Relaxed structures: InAs/In0.875Al0.125As0.5625Sb0.4375 on InAs(001)

Each layer is strained to the substrate's lattice, and an alloy is one quasirandom cell.

Bulk In0.875Al0.125As0.5625Sb0.4375, strained in its (001) plane (2 Al, 9 As, 14 In and 7 Sb atoms), relaxed in r2SCAN+rVV10:
32
Lattice="8.6069 0 0 0 8.6069 0 0 0 12.7425" pbc="T T T"
In 0.129 4.217 0.817
In 0.031 0.063 0.903
In 4.161 4.335 0.924
Al 4.264 8.599 1.038
As 6.389 0.035 2.36
Sb 6.484 4.275 2.427
As 2.103 4.379 2.542
As 2.206 8.535 2.452
Al 2.07 6.478 3.867
In 2.156 2.133 3.957
In 6.554 6.563 3.979
In 6.437 2.052 4.075
As 0.155 6.487 5.428
As 0.038 2.129 5.516
As 4.253 2.132 5.538
Sb 4.188 6.464 5.468
In 0.097 4.324 7.002
In 0.116 8.592 7.027
In 4.2 0.079 7.142
In 4.212 4.214 7.121
As 2.118 0.038 8.701
Sb 6.495 0.036 8.698
As 2.124 4.264 8.71
Sb 6.485 4.263 8.715
In 2.167 6.474 10.165
In 2.088 2.129 10.294
In 6.411 6.462 10.38
In 6.548 2.139 10.522
As 0.092 2.12 12.007
Sb 0.053 6.463 11.954
Sb 4.238 2.05 12.096
Sb 4.222 6.582 12.057

A superlattice of the two layers (4 Al, 39 As, 44 In and 9 Sb atoms), relaxed in r2SCAN:
96
Lattice="8.6069 0 0 0 8.6069 0 0 0 37.3704" pbc="T T T"
In 0.023 4.323 0.612
In 4.302 4.254 0.725
In 0.047 8.591 0.689
In 4.276 0.038 0.772
As 2.131 4.295 2.228
As 6.494 4.309 2.195
As 6.486 8.599 2.217
As 2.137 0.008 2.294
In 6.486 2.154 3.745
In 2.134 2.167 3.796
In 2.151 6.439 3.778
In 6.465 6.45 3.756
As 4.322 2.156 5.282
As 8.599 2.155 5.326
As 4.314 6.45 5.295
As 8.605 6.45 5.307
In 4.31 0.003 6.828
In 4.312 4.3 6.831
In 8.605 4.308 6.847
In 0 8.601 6.843
As 2.157 4.304 8.366
As 6.455 4.305 8.37
As 2.156 8.605 8.372
As 6.456 8.605 8.376
In 2.149 2.155 9.905
In 6.459 2.157 9.902
In 6.459 6.449 9.906
In 2.15 6.45 9.91
As 4.307 2.16 11.429
As 8.604 2.168 11.446
As 4.308 6.445 11.431
As 8.603 6.44 11.454
In 4.318 0 12.941
In 8.59 0.005 12.959
In 4.304 4.302 12.976
In 8.603 4.299 13.022
As 2.159 -0.001 14.441
As 6.444 0.009 14.503
As 2.175 4.303 14.539
As 6.427 4.295 14.552
In 2.194 2.104 16.015
In 2.175 6.503 16.018
In 6.406 2.131 16.085
In 6.424 6.476 16.053
As 0.03 2.123 17.51
As 0.011 6.478 17.516
As 4.283 6.586 17.622
As 4.262 2.033 17.67
In 0.099 4.296 18.981
In 4.195 4.333 19.029
In 0.006 0.003 19.076
Al 4.277 8.587 19.117
As 6.361 0.017 20.514
Sb 6.47 4.288 20.602
As 2.226 8.522 20.565
As 2.126 4.393 20.653
Al 2.088 6.48 22.009
In 2.158 2.132 22.075
In 6.431 2.043 22.221
In 6.529 6.57 22.159
As 0.159 6.487 23.575
As 0.044 2.128 23.659
As 4.244 2.13 23.692
Sb 4.172 6.466 23.655
In 0.097 4.323 25.164
In 0.115 8.593 25.189
In 4.196 0.087 25.321
In 4.209 4.206 25.296
As 2.111 0.04 26.883
Sb 6.496 0.038 26.883
As 2.119 4.264 26.89
Sb 6.486 4.262 26.896
In 2.16 6.474 28.357
In 2.086 2.13 28.485
In 6.408 6.461 28.577
In 6.549 2.141 28.719
As 0.096 2.123 30.207
Sb 0.053 6.459 30.163
Sb 4.232 2.053 30.301
Sb 4.212 6.582 30.263
In 0.135 4.211 31.782
In 0.037 0.068 31.855
In 4.149 4.337 31.888
Al 4.254 8.602 31.993
As 6.387 0.043 33.302
Sb 6.482 4.269 33.382
As 2.202 8.544 33.435
As 2.099 4.372 33.534
Al 2.054 6.483 34.859
In 6.57 6.571 34.916
In 6.429 2.047 35.037
In 2.162 2.129 34.985
As 0.128 6.5 36.421
Sb 4.212 6.472 36.41
As 0.008 2.115 36.516
As 4.285 2.124 36.562
